Relaxed point defects in YNb3O6 (P6322)

Each is one defect in a periodic cell, named by the atoms that it adds and removes. Nearby atoms may have rearranged, and its site needn't be the most stable one. Unless it was free, the lattice is the bulk crystal's, which may come from another functional.

One interstitial H atom (HNb24O48Y8, charge +1), loosely relaxed in r2SCAN:
81
Lattice="10.1043 0 0 5.0521 8.7506 0 0 0 11.5449" pbc="T T T"
O 5.886 1.484 1.317
O 10.931 1.486 1.322
O 3.397 2.917 1.319
O 8.438 2.917 1.311
O 5.88 4.361 1.314
O 10.924 4.359 1.317
O 8.41 5.852 1.314
O 13.462 5.859 1.319
O 5.916 7.287 1.315
O 10.969 7.289 1.316
O 8.4 8.727 1.322
O 13.452 8.732 1.319
Y 5.073 2.919 2.85
Y 10.09 2.934 2.85
Y 7.566 7.272 2.85
Y 12.628 7.292 2.862
O 4.261 1.494 4.434
O 9.257 1.484 4.448
O 6.71 2.916 4.447
O 11.732 2.942 4.431
O 4.234 4.366 4.446
O 9.276 4.355 4.446
O 6.747 5.856 4.449
O 11.8 5.856 4.447
O 9.239 7.275 4.445
O 14.284 7.291 4.445
O 6.74 8.69 4.432
O 11.801 8.728 4.443
H 2.529 1.455 5.587
Nb 5.899 1.449 5.765
Nb 10.873 1.454 5.765
Nb 8.405 2.928 5.768
Nb 3.401 2.982 5.764
Nb 5.912 4.382 5.768
Nb 10.952 4.375 5.763
Nb 8.418 5.81 5.769
Nb 13.472 5.837 5.767
Nb 5.885 7.293 5.764
Nb 10.953 7.291 5.767
Nb 8.461 8.688 5.764
Nb 13.466 8.745 5.766
O 1.698 0.025 7.079
O 6.746 0.021 7.09
O 4.182 1.46 7.077
O 9.224 1.461 7.083
O 1.698 2.89 7.081
O 6.741 2.891 7.09
O 4.231 4.405 7.085
O 9.284 4.393 7.09
O 6.709 5.843 7.088
O 11.761 5.83 7.086
O 4.221 7.272 7.089
O 9.276 7.259 7.085
Y 2.525 1.459 8.675
Y 7.564 1.456 8.672
Y 5.053 5.846 8.671
Y 10.111 5.826 8.671
O 3.349 0.021 10.21
O 8.401 0.02 10.209
O 0.867 1.464 10.211
O 5.913 1.462 10.209
O 3.356 2.893 10.213
O 8.408 2.892 10.207
O 5.874 4.397 10.204
O 10.931 4.393 10.208
O 3.391 5.84 10.209
O 8.445 5.84 10.204
O 5.882 7.274 10.211
O 10.934 7.269 10.211
Nb 1.672 0.004 11.539
Nb 6.723 0.002 11.536
Nb 4.211 1.45 11.54
Nb 9.264 1.451 11.535
Nb 6.735 2.928 11.531
Nb 11.79 2.927 11.541
Nb 4.198 4.379 11.535
Nb 9.25 4.378 11.529
Nb 6.739 5.827 11.53
Nb 11.791 5.826 11.536
Nb 9.262 7.302 11.536
Nb 14.314 7.303 11.537

One interstitial H atom (HNb24O48Y8, charge -1), loosely relaxed in r2SCAN:
81
Lattice="10.1043 0 0 5.0521 8.7506 0 0 0 11.5449" pbc="T T T"
Nb 6.749 2.918 0.004
Nb 9.259 4.376 0.017
Nb 11.793 5.821 0.009
Nb 9.262 7.296 0.013
O 0.875 1.508 1.11
O 5.903 7.277 1.205
O 5.886 1.474 1.329
O 3.392 2.909 1.305
O 8.488 2.865 1.304
O 10.941 4.295 1.309
O 5.885 4.351 1.331
O 8.376 5.892 1.32
O 13.483 5.873 1.314
O 10.996 7.293 1.337
O 8.362 8.747 1.288
O 13.473 8.736 1.27
H 0.588 0.317 2.879
Y 10.187 2.57 2.874
Y 5.054 2.908 2.883
Y 12.694 7.319 2.882
Y 7.314 7.533 2.892
O 6.72 2.907 4.435
O 4.23 4.347 4.436
O 9.304 4.29 4.439
O 11.825 5.862 4.428
O 4.225 1.468 4.461
O 1.663 2.854 4.478
O 6.734 5.907 4.461
O 4.208 7.286 4.496
O 9.202 7.315 4.459
O 11.838 8.726 4.45
O 9.266 1.46 4.557
O 6.806 8.742 4.658
Nb 8.429 5.817 5.747
Nb 5.911 1.445 5.772
Nb 3.377 2.915 5.781
Nb 8.423 2.928 5.793
Nb 5.912 4.373 5.76
Nb 10.96 4.36 5.752
Nb 3.37 5.812 5.78
Nb 10.949 7.29 5.756
Nb 13.488 8.732 5.823
Nb 0.848 1.444 5.873
Nb 5.904 7.291 5.854
Nb 8.468 8.736 5.85
O 6.744 0.005 7.112
O 4.239 1.477 7.123
O 1.715 2.923 7.13
O 6.74 2.905 7.1
O 4.235 4.374 7.096
O 9.291 4.402 7.091
O 6.733 5.801 7.116
O 11.761 5.824 7.083
O 4.209 7.237 7.144
O 9.3 7.241 7.109
O 1.73 0.007 7.2
O 9.222 1.467 7.155
Y 2.586 1.483 8.656
Y 7.54 1.472 8.654
Y 5.054 5.779 8.656
Y 10.113 5.828 8.655
O 0.879 1.479 10.112
O 3.396 0.008 10.179
O 8.378 0.011 10.165
O 5.912 1.464 10.215
O 3.406 2.917 10.188
O 8.398 2.914 10.194
O 5.892 4.368 10.208
O 10.929 4.416 10.201
O 3.383 5.821 10.198
O 8.465 5.83 10.218
O 5.889 7.238 10.155
O 10.931 7.258 10.227
Nb 6.734 8.747 11.437
Nb 4.218 1.45 11.529
Nb 9.272 1.452 11.456
Nb 1.702 2.948 11.462
Nb 4.214 4.38 11.538
Nb 6.754 5.814 11.515
Nb 14.312 7.299 11.486
Nb 11.778 8.747 11.53
